Relaxed crystal structures

Ag2TeS3 (Cc), relaxed in r2SCAN+rVV10:
{"group": "Cc", "cell": {"a": 6.79, "b": 11.487, "c": 7.831, "beta": 117.45}, "sites": [["Ag", "4a", 0.4508, 0.4767, 0.1807], ["Ag", "4a", 0.418, 0.8078, 0.143], ["Te", "4a", 0.4377, 0.1516, 0.1547], ["S", "4a", 0.0404, 0.1284, -0.0054], ["S", "4a", 0.5224, 0.9858, 0.0224], ["S", "4a", 0.4795, 0.297, -0.047]]}

Ag2Be3Te4 (P-4m2), relaxed in r2SCAN+rVV10:
{"group": "P-4m2", "cell": {"a": 4.094, "c": 12.303}, "sites": [["Ag", "1a", 0, 0, 0], ["Ag", "1b", 0.5, 0.5, 0], ["Be", "2e", 0, 0, 0.2761], ["Be", "1c", 0.5, 0.5, 0.5], ["Te", "2g", 0, 0.5, 0.1654], ["Te", "2g", 0, 0.5, 0.6123]]}

Ag2TeS3 (P63cm), relaxed in r2SCAN+rVV10:
{"group": "P6_3cm", "cell": {"a": 6.429, "c": 7.159}, "sites": [["Ag", "4b", "1/3", "2/3", 0], ["Te", "2a", 0, 0, 0.0982], ["S", "6c", 0.3367, 0, 0.2446]]}

Ag2TeS3 (Cmc21), relaxed in r2SCAN+rVV10:
{"group": "Cmc2_1", "cell": {"a": 11.469, "b": 6.563, "c": 7.397}, "sites": [["Ag", "8b", 0.1787, 0.2235, 0], ["Te", "4a", 0, 0.278, 0.4578], ["S", "4a", 0, 0.0609, 0.8568], ["S", "8b", 0.1638, 0.4083, 0.2914]]}

Ag2TeS3 (Cc), relaxed in r2SCAN+rVV10:
{"group": "Cc", "cell": {"a": 11.579, "b": 6.539, "c": 7.621, "beta": 106.71}, "sites": [["Ag", "4a", 0.872, 0.5967, 0.207], ["Ag", "4a", 0.2087, 0.5011, 0.1026], ["Te", "4a", 0.0203, 0.0159, 0.1489], ["S", "4a", 0.1838, 0.8914, 0.048], ["S", "4a", 0.8498, 0.8624, -0.0706], ["S", "4a", -0.0009, 0.3633, 0.0327]]}

Ag2TeS3 (P-1), relaxed in r2SCAN+rVV10:
{"group": "P-1", "cell": {"a": 6.735, "b": 9.406, "c": 4.116, "alpha": 85.41, "beta": 85.67, "gamma": 84.21}, "sites": [["Ag", "2i", 0.5843, 0.1695, 0.271], ["Ag", "2i", 0.2462, 0.4954, 0.2782], ["Te", "2i", 0.1011, 0.1812, 0.7866], ["S", "2i", 0.3939, 0.3239, 0.6949], ["S", "2i", 0.2538, 0.003, 0.1637], ["S", "2i", 0.8941, 0.3347, 0.1502]]}

Ag2TeS3 (P-1), relaxed in r2SCAN+rVV10:
{"group": "P-1", "cell": {"a": 6.702, "b": 6.692, "c": 6.683, "alpha": 99.37, "beta": 70.54, "gamma": 118.86}, "sites": [["Ag", "1a", 0, 0, 0], ["Ag", "1f", 0.5, 0, 0.5], ["Ag", "2i", 0.8438, 0.6659, 0.495], ["Te", "2i", 0.6624, 0.3363, 0.0226], ["S", "2i", 0.2791, 0.0435, 0.2782], ["S", "2i", 0.9082, 0.3486, 0.2561], ["S", "2i", 0.6114, 0.6631, 0.2193]]}
